Relaxed structures: Im-3m Cs(110) on I41/amd Mo2N(101)

3 cells of Cs(110) on 4 of Mo2N(101), with [1-10] along [010]; the film is strained by −2.3% and −2.8% in the plane and +1.5% along its normal. The learned potential PET-MAD placed the film on the substrate, for up to three pairs of terminations. DFT then relaxed up to 6 Å on each side of the interface, with the rest of the substrate held and the rest of the film rigid, and the same atoms of each slab alone.

The interface (Cs9Mo64N32), relaxed in r2SCAN+rVV10:
105
Lattice="8.5105 0 0 4.2552 8.9848 0 0 0 38.4" pbc="T T F"
N 4.255 0.082 6.574
N 8.51 0.082 6.574
N 6.383 4.574 6.574
N 10.638 4.574 6.574
Mo 2.128 0.324 6.778
Mo 6.383 0.324 6.778
Mo 4.256 4.817 6.778
Mo 8.511 4.817 6.778
Mo 2.131 2.863 7.591
Mo 6.386 2.863 7.591
Mo 4.259 7.356 7.591
Mo 8.514 7.356 7.591
Mo 4.261 1.319 8.344
Mo 8.516 1.319 8.344
Mo 6.388 5.812 8.344
Mo 10.644 5.812 8.344
Mo 4.259 4.06 9.211
Mo 8.514 4.06 9.211
Mo 6.386 8.553 9.211
Mo 10.642 8.553 9.211
N 2.125 3.928 9.361
N 6.38 3.928 9.361
N 4.252 8.42 9.361
N 8.508 8.42 9.361
N 4.252 2.241 10.29
N 8.508 2.241 10.29
N 6.38 6.734 10.29
N 10.635 6.734 10.29
Mo 2.129 2.125 10.441
Mo 6.384 2.125 10.441
Mo 4.257 6.617 10.441
Mo 8.512 6.617 10.441
Mo 4.259 0.396 11.279
Mo 8.514 0.396 11.279
Mo 6.386 4.888 11.279
Mo 10.642 4.888 11.279
Mo 4.255 3.31 12.11
Mo 8.511 3.31 12.11
Mo 6.383 7.802 12.11
Mo 10.638 7.802 12.11
Mo 2.128 1.567 13.047
Mo 6.383 1.567 13.047
Mo 4.255 6.06 13.047
Mo 8.511 6.06 13.047
N 4.255 1.47 13.1
N 8.511 1.47 13.1
N 6.383 5.962 13.1
N 10.638 5.962 13.1
N 4.255 4.22 14.037
N 8.511 4.22 14.037
N 6.383 8.712 14.037
N 10.638 8.712 14.037
Mo 2.128 4.122 14.089
Mo 6.383 4.122 14.089
Mo 4.255 8.614 14.089
Mo 8.511 8.614 14.089
Mo 4.255 2.379 15.026
Mo 8.511 2.379 15.026
Mo 6.383 6.872 15.026
Mo 10.638 6.872 15.026
Mo 2.132 0.8 15.845
Mo 6.388 0.797 15.846
Mo 8.514 5.299 15.846
Mo 4.258 5.294 15.85
Mo 2.131 3.512 16.736
Mo 6.386 3.516 16.735
Mo 4.26 8.001 16.746
Mo 8.515 7.991 16.741
N 4.262 3.482 16.882
N 8.517 3.482 16.868
N 6.389 7.971 16.871
N 10.646 7.969 16.871
N 2.134 1.684 17.809
N 6.387 1.688 17.806
N 4.26 6.171 17.816
N 8.515 6.155 17.808
Mo 4.253 1.629 17.911
Mo 8.511 1.646 17.916
Mo 6.386 6.129 17.921
Mo 10.634 6.129 17.923
Mo 8.5 4.347 18.891
Mo 4.245 4.372 18.882
Mo 6.347 8.858 18.868
Mo 10.648 8.863 18.868
Mo 2.13 2.868 19.537
Mo 6.386 2.868 19.535
Mo 4.255 7.359 19.539
Mo 8.513 7.399 19.532
Mo 4.256 0.892 20.358
Mo 8.513 0.956 20.363
Mo 6.408 5.399 20.358
Mo 10.623 5.399 20.36
N 2.14 1.129 20.6
N 6.384 1.131 20.599
N 4.267 5.635 20.629
N 8.521 5.625 20.567
Cs 4.271 3.469 22.816
Cs 6.365 7.947 22.778
Cs 10.644 7.986 22.787
Cs 3.621 0.456 27.335
Cs 7.877 3.451 27.335
Cs 3.621 6.446 27.335
Cs 7.878 0.455 31.75
Cs 3.623 3.45 31.75
Cs 7.878 6.444 31.75

The strained slab of Im-3m Cs(110) alone (Cs9), relaxed in r2SCAN+rVV10:
9
Lattice="8.5105 0 0 4.2552 8.9848 0 0 0 22.4" pbc="T T F"
Cs 7.827 0.376 6.782
Cs 3.571 3.371 6.782
Cs 7.827 6.366 6.782
Cs 3.571 0.376 11.203
Cs 7.827 3.371 11.203
Cs 3.571 6.366 11.203
Cs 7.828 0.374 15.618
Cs 3.573 3.369 15.618
Cs 7.828 6.364 15.618

The interface (Cs9Mo64N32), relaxed in r2SCAN+rVV10:
105
Lattice="8.5105 0 0 4.2552 8.9848 0 0 0 38.4" pbc="T T F"
Mo 2.124 0.096 6.686
Mo 6.379 0.096 6.686
Mo 4.251 4.589 6.686
Mo 8.506 4.589 6.686
Mo 2.132 3.605 7.668
Mo 6.388 3.605 7.668
Mo 4.26 8.097 7.668
Mo 8.515 8.097 7.668
N 2.132 1.623 7.895
N 6.388 1.623 7.895
N 4.26 6.115 7.895
N 8.515 6.115 7.895
Mo 4.26 2.026 8.343
Mo 8.515 2.026 8.343
Mo 6.388 6.519 8.343
Mo 10.643 6.519 8.343
N 4.249 0.173 9.341
N 8.505 0.173 9.341
N 6.377 4.665 9.341
N 10.632 4.665 9.341
Mo 2.126 0.132 9.392
Mo 6.381 0.132 9.392
Mo 4.254 4.624 9.392
Mo 8.509 4.624 9.392
Mo 2.128 2.851 10.339
Mo 6.383 2.851 10.339
Mo 4.256 7.343 10.339
Mo 8.511 7.343 10.339
Mo 4.256 1.339 11.093
Mo 8.512 1.339 11.093
Mo 6.384 5.831 11.093
Mo 10.639 5.831 11.093
Mo 4.255 4.045 12.047
Mo 8.511 4.045 12.047
Mo 6.383 8.537 12.047
Mo 10.638 8.537 12.047
N 2.128 3.947 12.1
N 6.383 3.947 12.1
N 4.255 8.439 12.1
N 8.511 8.439 12.1
N 4.255 2.204 13.037
N 8.511 2.204 13.037
N 6.383 6.697 13.037
N 10.638 6.697 13.037
Mo 2.128 2.106 13.089
Mo 6.383 2.106 13.089
Mo 4.255 6.599 13.089
Mo 8.511 6.599 13.089
Mo 4.255 0.364 14.026
Mo 8.511 0.364 14.026
Mo 6.383 4.856 14.026
Mo 10.638 4.856 14.026
Mo 4.255 3.31 14.858
Mo 8.511 3.31 14.858
Mo 6.383 7.802 14.858
Mo 10.638 7.802 14.858
N 4.247 1.446 15.832
N 8.504 1.45 15.839
Mo 2.127 1.611 15.803
Mo 6.381 1.612 15.799
N 6.382 5.939 15.835
N 10.636 5.94 15.836
Mo 4.256 6.101 15.794
Mo 8.511 6.102 15.8
Mo 2.132 4.105 16.832
Mo 6.393 4.105 16.836
N 4.261 4.258 16.762
N 8.516 4.263 16.768
Mo 4.263 8.594 16.823
Mo 8.518 8.602 16.839
N 6.389 8.753 16.767
N 10.645 8.754 16.765
Mo 4.266 2.424 17.735
Mo 8.519 2.433 17.729
Mo 6.393 6.923 17.739
Mo 10.643 6.925 17.738
Mo 6.375 0.849 18.626
Mo 2.138 0.851 18.628
Mo 4.256 5.342 18.605
Mo 8.511 5.35 18.634
Mo 2.137 3.556 19.495
Mo 6.389 3.555 19.496
Mo 8.516 8.048 19.492
Mo 4.263 8.051 19.485
N 4.263 3.597 19.59
N 8.517 3.593 19.613
N 6.389 8.073 19.601
N 10.645 8.073 19.604
Mo 4.263 1.722 20.293
Mo 8.521 1.687 20.279
Mo 6.358 6.176 20.289
Mo 10.691 6.175 20.287
N 2.138 1.741 20.539
N 6.396 1.74 20.534
N 4.265 6.207 20.534
N 8.52 6.239 20.541
Cs 8.577 4.209 22.821
Cs 6.373 8.688 22.777
Cs 10.611 8.697 22.779
Cs 8.095 1.268 27.319
Cs 3.84 4.263 27.319
Cs 8.095 7.258 27.319
Cs 3.841 1.266 31.735
Cs 8.096 4.261 31.735
Cs 3.841 7.256 31.735

The interface (Cs9Mo64N32), relaxed in r2SCAN+rVV10:
105
Lattice="8.5105 0 0 4.2552 8.9848 0 0 0 38.4" pbc="T T F"
N 2.12 1.973 6.609
N 6.375 1.973 6.609
N 4.248 6.466 6.609
N 8.503 6.466 6.609
Mo 4.25 1.972 6.834
Mo 8.505 1.972 6.834
Mo 6.378 6.464 6.834
Mo 10.633 6.464 6.834
N 4.249 0.134 7.485
N 8.504 0.134 7.485
N 6.376 4.626 7.485
N 10.631 4.626 7.485
Mo 2.124 0.214 7.651
Mo 6.379 0.214 7.651
Mo 4.252 4.707 7.651
Mo 8.507 4.707 7.651
Mo 2.13 2.884 8.484
Mo 6.386 2.884 8.484
Mo 4.258 7.376 8.484
Mo 8.513 7.376 8.484
Mo 4.254 1.282 9.36
Mo 8.509 1.282 9.36
Mo 6.382 5.774 9.36
Mo 10.637 5.774 9.36
Mo 4.255 4.1 10.289
Mo 8.51 4.1 10.289
Mo 6.382 8.593 10.289
Mo 10.638 8.593 10.289
N 2.122 3.945 10.383
N 6.377 3.945 10.383
N 4.249 8.438 10.383
N 8.504 8.438 10.383
Mo 2.128 2.106 11.346
Mo 6.383 2.106 11.346
N 4.251 2.214 11.264
N 8.507 2.214 11.264
Mo 4.255 6.599 11.346
Mo 8.511 6.599 11.346
N 6.379 6.706 11.264
N 10.634 6.706 11.264
Mo 4.255 0.364 12.283
Mo 8.511 0.364 12.283
Mo 6.383 4.856 12.283
Mo 10.638 4.856 12.283
Mo 4.255 3.31 13.115
Mo 8.511 3.31 13.115
Mo 6.383 7.802 13.115
Mo 10.638 7.802 13.115
N 4.255 1.47 14.104
N 8.511 1.47 14.104
Mo 2.128 1.567 14.052
Mo 6.383 1.567 14.052
N 6.383 5.962 14.104
N 10.638 5.962 14.104
Mo 4.255 6.06 14.052
Mo 8.511 6.06 14.052
N 4.255 4.22 15.041
N 8.511 4.22 15.041
N 6.383 8.712 15.041
N 10.638 8.712 15.041
Mo 2.128 4.122 15.094
Mo 6.383 4.122 15.094
Mo 4.255 8.614 15.094
Mo 8.511 8.614 15.094
Mo 4.261 2.356 16.02
Mo 8.523 2.358 16.021
Mo 6.38 6.855 16.068
Mo 10.636 6.851 16.061
Mo 2.141 0.872 16.838
Mo 6.395 0.866 16.843
Mo 4.258 5.279 16.821
Mo 8.52 5.28 16.826
Mo 2.134 3.685 17.719
Mo 6.393 3.715 17.715
N 4.263 3.434 17.825
N 8.511 3.443 17.827
Mo 8.509 7.922 17.84
N 10.644 8.008 17.827
Mo 4.268 7.894 17.862
N 6.381 8.039 17.851
N 2.138 1.867 18.738
N 6.397 1.903 18.729
Mo 6.376 6.195 18.791
Mo 10.658 6.178 18.792
Mo 4.265 1.582 18.89
Mo 8.519 1.598 18.903
N 8.528 6.38 19.334
N 4.253 6.407 19.445
Mo 6.371 0.03 19.628
Mo 4.261 4.371 19.595
Mo 8.527 4.355 19.622
Mo 2.138 0.029 19.713
Mo 2.129 3.089 20.339
Mo 6.371 3.103 20.339
Mo 8.552 7.932 20.528
Mo 4.215 8.013 20.55
Cs 6.237 6.023 22.919
Cs 4.282 1.505 23.072
Cs 8.547 1.845 23.077
Cs 0.984 0.612 27.585
Cs 5.24 3.607 27.585
Cs 9.495 6.602 27.585
Cs 5.241 0.611 32.001
Cs 9.496 3.606 32.001
Cs 5.241 6.601 32.001
